Relaxed structures from a DFT study of the aqueous equilibrium [Pt(H2O)4]²⁺ + C2H2N3⁻ ⇌ [Pt(C2H3N3)(OH)(H2O)2]⁺ + H2O; ligand, in any protonation state: 1,2,4-triazole

They can include metastable forms and fragments. Learned potentials proposed many of the starting structures.

A dissolved species (2 C, 8 H, 3 N, 3 O and 1 Pt atoms, charge +1, singlet), relaxed in B3LYP-D4 in a continuum of water:
17
pbc="F F F"
Pt -0.288 -0.343 1.205
C 0.398 1.381 -2.375
N 1.409 0.475 -2.452
C 1.372 -0.25 -1.315
N 0.371 0.206 -0.584
N -0.246 1.233 -1.244
H 0.171 2.113 -3.148
H 2.049 -1.06 -1.053
O -0.953 -0.886 3.103
O 1.047 -1.798 1.39
O -1.66 1.254 1.086
H 2.073 0.36 -3.219
H -1.908 -1.079 3.141
H -0.504 -1.708 3.376
H 0.793 -2.498 0.769
H -1.536 1.632 0.183
H -2.588 0.966 1.136

A dissolved species (2 C, 8 H, 3 N, 3 O and 1 Pt atoms, charge +1, singlet), relaxed in B3LYP-D4 in a continuum of water:
17
pbc="F F F"
Pt 0.219 -0.393 1.186
C 0.035 1.219 -2.505
N -0.859 0.22 -2.736
C -0.962 -0.487 -1.592
N -0.156 0.071 -0.706
N 0.475 1.144 -1.273
H 0.33 1.961 -3.245
H -1.593 -1.357 -1.435
O 1.556 1.237 1.233
O -1.018 -1.944 1.162
O 0.653 -0.882 3.164
H -1.359 0.034 -3.607
H 1.542 1.614 0.322
H 2.476 0.967 1.402
H -1.895 -1.601 1.396
H 0.45 -0.163 3.789
H 0.107 -1.64 3.445

A dissolved species (2 C, 8 H, 3 N, 3 O and 1 Pt atoms, charge +1, singlet), relaxed in B3LYP-D4 in a continuum of water:
17
pbc="F F F"
Pt -0.838 -0.377 -0.57
C 0.699 0.169 1.943
N 0.658 0.201 0.607
C 1.869 0.716 0.222
N 2.635 0.996 1.253
N 1.884 0.646 2.318
H -0.083 -0.178 2.615
H 2.156 0.872 -0.815
O -2.438 -0.977 -1.768
O -0.536 1.337 -1.762
O -1.194 -1.984 0.526
H -2.743 -1.866 -1.507
H -0.494 1.135 -2.713
H -0.346 -2.395 0.756
H 2.233 0.759 3.271
H -1.254 1.988 -1.662
H -2.209 -1.042 -2.713

A dissolved species (2 C, 8 H, 3 N, 3 O and 1 Pt atoms, charge +1, singlet), relaxed in B3LYP-D4 in a continuum of water:
17
pbc="F F F"
Pt -0.14 0.18 -1.056
C -0.361 -0.897 1.763
N 0.302 -0.104 0.863
C 1.312 0.439 1.551
N 1.238 -0.021 2.798
N 0.194 -0.862 2.955
H -1.242 -1.485 1.515
H 2.063 1.131 1.177
O -0.568 0.524 -3.069
O 1.761 0.097 -1.589
O -2.183 0.322 -0.545
H 0.204 0.307 -3.623
H 2.17 -0.657 -1.138
H -2.569 1.185 -0.775
H 1.858 0.202 3.578
H -2.735 -0.343 -0.993
H -1.303 -0.017 -3.412

A dissolved species (2 C, 8 H, 3 N, 3 O and 1 Pt atoms, charge +1, singlet), relaxed in B3LYP-D4 in a continuum of water:
17
pbc="F F F"
Pt -0.933 -0.866 -0.173
C 2.443 1.267 0.392
N 1.618 2.117 1.059
C 0.378 1.589 0.997
N 0.459 0.461 0.314
N 1.756 0.251 -0.07
H 3.513 1.422 0.269
H -0.521 2.017 1.434
O 0.601 -2.003 -1.069
O -2.387 -2.281 -0.642
O -2.382 0.13 0.743
H -2.461 -2.464 -1.596
H 0.466 -2.143 -2.023
H -2.585 0.904 0.195
H 1.415 -1.452 -0.982
H -3.259 -1.936 -0.369
H 1.879 2.988 1.523

A dissolved species (2 C, 8 H, 3 N, 3 O and 1 Pt atoms, charge +1, singlet), relaxed in B3LYP-D4 in a continuum of water:
17
pbc="F F F"
Pt -0.543 -0.372 -0.684
C 1.11 1.423 2.497
N 2.179 1.681 1.708
C 1.829 1.14 0.534
N 0.613 0.583 0.61
N 0.142 0.761 1.873
H 1.032 1.72 3.543
H 2.428 1.138 -0.375
O -1.797 -1.369 -2.032
O 0.83 -0.185 -2.202
O -1.897 -0.457 0.843
H -1.747 -2.338 -1.947
H -2.738 -1.14 -1.924
H 0.449 -0.403 -3.073
H 1.594 -0.782 -2.087
H -1.384 -0.028 1.602
H -2.101 -1.371 1.112

A dissolved species (2 C, 8 H, 3 N, 3 O and 1 Pt atoms, charge +1, singlet), relaxed in B3LYP-D4 in a continuum of water:
17
pbc="F F F"
Pt -0.039 0.457 0.833
C -0.483 -1.814 -2.44
N 0.08 -0.798 -3.136
C 0.321 0.121 -2.194
N -0.074 -0.316 -0.989
N -0.594 -1.563 -1.14
H -0.818 -2.751 -2.884
H 0.773 1.099 -2.352
O -0.933 -1.287 1.408
O 0.794 2.22 0.179
O -0.027 1.246 2.772
H 1.732 2.117 -0.064
H -0.969 -1.8 0.537
H 0.695 0.885 3.319
H 0.768 2.917 0.86
H -0.381 -1.802 2.025
H -0.848 1.067 3.264

A dissolved species (2 C, 8 H, 3 N, 3 O and 1 Pt atoms, charge +1, singlet), relaxed in B3LYP-D4 in a continuum of water:
17
pbc="F F F"
Pt 0.237 0.12 0.904
C 0.057 0.178 -3.101
N -0.816 -0.851 -3.006
C -0.909 -1.052 -1.685
N -0.132 -0.188 -1.016
N 0.494 0.609 -1.922
H 0.382 0.624 -4.041
H -1.521 -1.804 -1.192
O -0.983 -1.426 1.491
O 1.495 1.593 0.254
O 0.695 0.551 2.901
H 1.22 2.478 0.558
H -0.86 -1.663 2.429
H 1.301 -0.099 3.301
H 1.358 1.562 -0.746
H -1.929 -1.208 1.391
H -0.089 0.575 3.48

A dissolved species with 12 outer waters (2 C, 32 H, 3 N, 15 O and 1 Pt atoms, charge +1, singlet), relaxed in B3LYP-D4 in a continuum of water:
53
pbc="F F F"
Pt -0.342 -0.4 -0.313
C 0.406 0.438 2.481
N 0.477 0.668 1.162
C 1.271 1.772 1.036
N 1.676 2.214 2.208
N 1.125 1.366 3.103
H -0.145 -0.362 2.97
H 1.535 2.226 0.085
O -1.18 -1.53 -1.836
O -0.687 1.364 -1.336
O -0.006 -2.052 0.781
H -0.844 -2.478 -1.797
H -0.2 1.416 -2.212
H -0.173 -2.838 0.232
H 1.282 1.493 4.14
H -1.664 1.497 -1.523
H -0.987 -1.206 -2.767
O -0.152 -3.904 -1.489
H 0.836 -3.847 -1.595
H -0.442 -4.699 -1.961
O 3.187 3.96 5.753
H 3.287 4.14 4.783
H 4.086 3.797 6.076
O -3.882 -0.955 -2.106
H -4.543 -1.488 -1.64
H -3.002 -1.33 -1.876
O 2.528 -3.571 -1.545
H 2.818 -2.958 -2.238
H 2.661 -3.08 -0.694
O -0.863 -0.759 -4.352
H -1.814 -0.636 -4.624
H -0.503 -1.454 -4.924
O 2.659 -2.224 0.842
H 2.928 -2.788 1.582
H 1.664 -2.145 0.916
O 0.592 1.415 -3.644
H 0.391 2.196 -4.182
H 0.099 0.668 -4.065
O 1.613 1.742 5.753
H 2.186 2.552 5.815
H 0.814 1.954 6.261
O -1.986 -2.164 2.628
H -1.265 -2.116 1.945
H -2.624 -1.49 2.353
O -3.498 -0.394 -4.783
H -3.79 -0.659 -3.88
H -3.92 -1.025 -5.386
O -3.271 1.692 -1.791
H -3.705 2.102 -1.027
H -3.623 0.771 -1.832
O 3.33 4.331 3.048
H 2.922 5.162 2.762
H 2.735 3.618 2.705

A dissolved species with 12 outer waters (2 C, 32 H, 3 N, 15 O and 1 Pt atoms, charge +1, singlet), relaxed in B3LYP-D4 in a continuum of water:
53
pbc="F F F"
Pt 0.064 -0.086 -0.296
C 0.545 1.826 -3.819
N 1.684 1.091 -3.902
C 1.733 0.343 -2.782
N 0.662 0.621 -2.056
N -0.094 1.557 -2.704
H 0.22 2.535 -4.578
H 2.514 -0.366 -2.521
O -0.542 -0.788 1.55
O 1.728 -1.184 -0.143
O -1.603 1.167 -0.457
H 2.39 1.101 -4.687
H -1.521 -0.752 1.763
H -0.217 -1.726 1.745
H 1.467 -2.072 0.149
H -1.501 1.612 -1.329
H -2.47 0.626 -0.486
O -3.094 -0.618 2.257
H -3.119 0.209 2.806
H -3.394 -1.337 2.833
O 0.424 -3.165 1.997
H 1.229 -3.029 2.565
H -0.144 -3.78 2.484
O 2.336 0.097 -8.212
H 2.64 -0.801 -8.418
H 1.372 0.014 -8.127
O 0.735 1.167 3.078
H 0.334 1.187 3.978
H 0.273 0.428 2.626
O -1.178 2.819 1.834
H -1.36 2.325 1.008
H -0.403 2.355 2.226
O -3.691 -0.345 -0.413
H -3.274 -1.141 -0.817
H -3.655 -0.511 0.557
O 2.697 -2.599 3.363
H 2.574 -2.425 4.308
H 2.868 -1.709 2.952
O -2.869 1.703 3.621
H -2.333 2.21 2.951
H -3.644 2.251 3.82
O -2.109 -2.344 -1.54
H -2.04 -3.142 -0.992
H -1.312 -1.823 -1.306
O 3.008 -0.234 2.053
H 2.555 -0.545 1.221
H 2.347 0.342 2.488
O 3.502 1.076 -5.923
H 3.842 1.957 -6.146
H 3.092 0.736 -6.756
O -0.776 1.298 5.415
H -0.887 0.448 5.867
H -1.603 1.42 4.892
